Relaxed structures: Fr2AgAsBr6

In Fr2AgAsBr6, one Fr atom in 8 was replaced by Cs or Ba. All runs used one cell of 40 atoms, in which the atoms and the lattice relaxed.

Fr2AgAsBr6 (Fm-3m), relaxed in r2SCAN (our DFT code):
{"group": "Fm-3m", "cell": {"a": 11.026}, "sites": [["Ag", "4a", 0, 0, 0], ["As", "4b", 0, 0, 0.5], ["Br", "24e", 0, 0, 0.2574], ["Fr", "8c", 0.25, 0.25, 0.25]]}

Fr2AgAsBr6 (Fm-3m), relaxed in PBEsol (our DFT code):
{"group": "Fm-3m", "cell": {"a": 10.846}, "sites": [["Ag", "4a", 0, 0, 0], ["As", "4b", 0, 0, 0.5], ["Br", "24e", 0, 0, 0.2556], ["Fr", "8c", 0.25, 0.25, 0.25]]}

Fr2AgAsBr6 (Fm-3m), relaxed in PBE0 (VASP):
{"group": "Fm-3m", "cell": {"a": 11.012}, "sites": [["Ag", "4a", 0, 0, 0], ["As", "4b", 0, 0, 0.5], ["Br", "24e", 0, 0, 0.2588], ["Fr", "8c", 0.25, 0.25, 0.25]]}

Fr2AgAsBr6 (Fm-3m), relaxed in HSE06 (VASP):
{"group": "Fm-3m", "cell": {"a": 11.055}, "sites": [["Ag", "4a", 0, 0, 0], ["As", "4b", 0, 0, 0.5], ["Br", "24e", 0, 0, 0.2594], ["Fr", "8c", 0.25, 0.25, 0.25]]}

Cs substituting for Fr in Fr2AgAsBr6 (Fm-3m), 1 in 8, relaxed in r2SCAN (our DFT code):
{"group": "P-43m", "cell": {"a": 11.019}, "sites": [["Ag", "4e", 0.2501, 0.2501, 0.7499], ["As", "4e", 0.2495, 0.2495, 0.2495], ["Br", "12i", 0.0072, 0.2489, 0.2489], ["Br", "12i", 0.2497, 0.2497, 0.4925], ["Cs", "1a", 0, 0, 0], ["Fr", "1b", 0.5, 0.5, 0.5], ["Fr", "3c", 0, 0.5, 0.5], ["Fr", "3d", 0, 0, 0.5]]}

Cs substituting for Fr in Fr2AgAsBr6 (Fm-3m), 1 in 8, relaxed in PBEsol (our DFT code):
{"group": "P-43m", "cell": {"a": 10.841}, "sites": [["Ag", "4e", 0.25, 0.25, 0.75], ["As", "4e", 0.2497, 0.2497, 0.2497], ["Br", "12i", 0.0052, 0.2489, 0.2489], ["Br", "12i", 0.2499, 0.2499, 0.4945], ["Cs", "1a", 0, 0, 0], ["Fr", "1b", 0.5, 0.5, 0.5], ["Fr", "3c", 0, 0.5, 0.5], ["Fr", "3d", 0, 0, 0.5]]}

Cs substituting for Fr in Fr2AgAsBr6 (Fm-3m), 1 in 8, relaxed in PBE0 (VASP):
{"group": "P-43m", "cell": {"a": 11.005}, "sites": [["Ag", "4e", 0.2502, 0.2502, 0.7498], ["As", "4e", 0.2497, 0.2497, 0.2497], ["Br", "12i", 0.0088, 0.2488, 0.2488], ["Br", "12i", 0.2495, 0.2495, 0.4914], ["Cs", "1a", 0, 0, 0], ["Fr", "1b", 0.5, 0.5, 0.5], ["Fr", "3c", 0, 0.5, 0.5], ["Fr", "3d", 0, 0, 0.5]]}

Cs substituting for Fr in Fr2AgAsBr6 (Fm-3m), 1 in 8, relaxed in HSE06 (VASP):
{"group": "P-43m", "cell": {"a": 11.049}, "sites": [["Ag", "4e", 0.2505, 0.2505, 0.7495], ["As", "4e", 0.2492, 0.2492, 0.2492], ["Br", "12i", 0.0092, 0.2489, 0.2489], ["Br", "12i", 0.2495, 0.2495, 0.4906], ["Cs", "1a", 0, 0, 0], ["Fr", "1b", 0.5, 0.5, 0.5], ["Fr", "3c", 0, 0.5, 0.5], ["Fr", "3d", 0, 0, 0.5]]}

Ba substituting for Fr in Fr2AgAsBr6 (Fm-3m), 1 in 8, relaxed in r2SCAN (our DFT code):
{"group": "P-43m", "cell": {"a": 11.003}, "sites": [["Ag", "4e", 0.2539, 0.2539, 0.7461], ["As", "4e", 0.2472, 0.2472, 0.2472], ["Ba", "1a", 0, 0, 0], ["Br", "12i", 0.0031, 0.239, 0.239], ["Br", "12i", 0.2468, 0.2468, 0.4913], ["Fr", "1b", 0.5, 0.5, 0.5], ["Fr", "3c", 0, 0.5, 0.5], ["Fr", "3d", 0, 0, 0.5]]}

Ba substituting for Fr in Fr2AgAsBr6 (Fm-3m), 1 in 8, relaxed in PBEsol (our DFT code):
{"group": "P-43m", "cell": {"a": 10.832}, "sites": [["Ag", "4e", 0.254, 0.254, 0.746], ["As", "4e", 0.2468, 0.2468, 0.2468], ["Ba", "1a", 0, 0, 0], ["Br", "12i", 0.0014, 0.238, 0.238], ["Br", "12i", 0.2464, 0.2464, 0.4929], ["Fr", "1b", 0.5, 0.5, 0.5], ["Fr", "3c", 0, 0.5, 0.5], ["Fr", "3d", 0, 0, 0.5]]}
